Relaxed point defects in EuYAl4 (F-43m)

Each is one defect in a periodic cell, named by the atoms that it adds and removes. Nearby atoms may have rearranged, and its site needn't be the most stable one. Unless it was free, the lattice is the bulk crystal's, which may come from another functional.

One interstitial H atom (Al8Eu2HY2, net moment 0.4 μB), relaxed in r2SCAN with the lattice free:
13
Lattice="-3.9678 3.9768 0.0273 7.9527 0.0173 -0.0246 7.96 -7.9836 -8.0346" pbc="T T T"
Eu 8.004 -7.973 -8.033
Al 13 -7.017 -7.113
Al 7.016 -4.972 -7.022
H 12.046 -5.599 -6.407
Y 9.952 -5.962 -6.025
Al 5.031 -4.897 -4.968
Al 2.989 -2.955 -5.004
Eu 4.015 0 -3.977
Al 4.994 -2.95 -3
Al 7.004 -0.971 -3.025
Y 2.01 -1.981 -2.013
Al 5.005 -0.996 -1.024
Al 3.019 1.002 -1.017
